Relaxed structures: F-43m BP(110) on Fm-3m HfO2(111)

4 cells of BP(110) on 5 of HfO2(111), with [1-10] along [1-21]; the film is strained by −1.6% and −3.6% in the plane and +0.8% along its normal. The learned potential PET-MAD placed the film on the substrate, for up to three pairs of terminations. DFT then relaxed up to 6 Å on each side of the interface, with the rest of the substrate held and the rest of the film rigid, and the same atoms of each slab alone.

The strained slab of F-43m BP(110) alone (56 B and 56 P atoms), relaxed in r2SCAN+rVV10:
112
Lattice="0 6.1702 0 -8.9059 -3.0851 0 0 0 34.56" pbc="T T F"
P -6.285 -0.247 6.606
P -1.832 -0.247 6.606
P -6.285 2.838 6.606
P -1.832 2.838 6.606
B -5.325 -1.79 7.116
B -5.325 1.295 7.116
B -0.872 1.295 7.116
B -0.872 4.38 7.116
P -8.398 -1.789 8.408
B -7.279 -0.247 8.391
B -2.826 -0.247 8.391
P -8.398 1.296 8.408
P -3.945 1.296 8.408
B -7.279 2.839 8.391
B -2.826 2.838 8.391
P -3.945 4.381 8.408
P -6.183 -0.246 10.012
P -1.73 -0.246 10.012
B -5.051 1.296 10.038
B -0.598 1.296 10.038
P -6.183 2.839 10.012
P -1.73 2.839 10.012
B -5.051 4.381 10.038
B -0.598 4.381 10.038
P -8.404 -1.789 11.639
B -7.272 -0.246 11.634
B -2.819 -0.246 11.634
P -8.405 1.297 11.639
P -3.951 1.296 11.639
B -7.272 2.839 11.634
B -2.819 2.839 11.634
P -3.951 4.381 11.639
P -6.18 -0.246 13.248
P -1.727 -0.246 13.248
B -5.046 1.297 13.248
B -0.593 1.296 13.248
P -6.18 2.839 13.248
P -1.727 2.839 13.248
B -5.046 4.382 13.248
B -0.593 4.382 13.248
P -8.407 -1.788 14.861
B -7.273 -0.246 14.861
B -2.82 -0.246 14.861
P -8.407 1.297 14.861
P -3.954 1.297 14.861
B -7.273 2.839 14.861
B -2.82 2.839 14.861
P -3.954 4.382 14.861
P -6.18 -0.246 16.474
P -1.727 -0.246 16.474
B -5.046 1.297 16.474
B -0.593 1.296 16.474
P -6.18 2.839 16.474
P -1.727 2.839 16.474
B -5.046 4.382 16.474
B -0.593 4.382 16.474
P -8.407 -1.788 18.087
B -7.273 -0.246 18.087
B -2.82 -0.246 18.087
P -8.407 1.297 18.087
P -3.954 1.297 18.087
B -7.273 2.839 18.087
B -2.82 2.839 18.087
P -3.954 4.382 18.087
P -6.18 -0.246 19.7
P -1.727 -0.246 19.7
B -5.046 1.297 19.7
B -0.593 1.296 19.7
P -6.18 2.839 19.7
P -1.727 2.839 19.7
B -5.046 4.382 19.7
B -0.593 4.382 19.7
P -8.407 -1.788 21.313
B -7.273 -0.246 21.314
B -2.82 -0.246 21.314
P -8.407 1.297 21.313
P -3.954 1.297 21.313
B -7.273 2.839 21.314
B -2.82 2.839 21.314
P -3.954 4.382 21.313
P -6.18 -0.246 22.926
P -1.727 -0.246 22.926
B -5.046 1.297 22.927
B -0.593 1.296 22.927
P -6.18 2.839 22.926
P -1.727 2.839 22.926
B -5.046 4.382 22.927
B -0.593 4.382 22.927
P -8.409 -1.789 24.545
B -7.272 -0.247 24.525
B -2.819 -0.247 24.525
P -8.409 1.296 24.545
P -3.956 1.296 24.545
B -7.272 2.838 24.525
B -2.819 2.838 24.525
P -3.956 4.381 24.545
P -6.165 -0.248 26.147
P -1.712 -0.248 26.147
P -6.165 2.837 26.147
P -1.712 2.837 26.147
B -5.045 1.295 26.178
B -0.592 1.295 26.178
B -5.045 4.38 26.178
B -0.592 4.38 26.178
B -7.533 -0.246 27.441
B -3.081 -0.246 27.441
B -7.533 2.839 27.441
B -3.081 2.839 27.441
P -8.488 -1.789 27.942
P -8.488 1.296 27.942
P -4.035 1.296 27.942
P -4.035 4.381 27.942
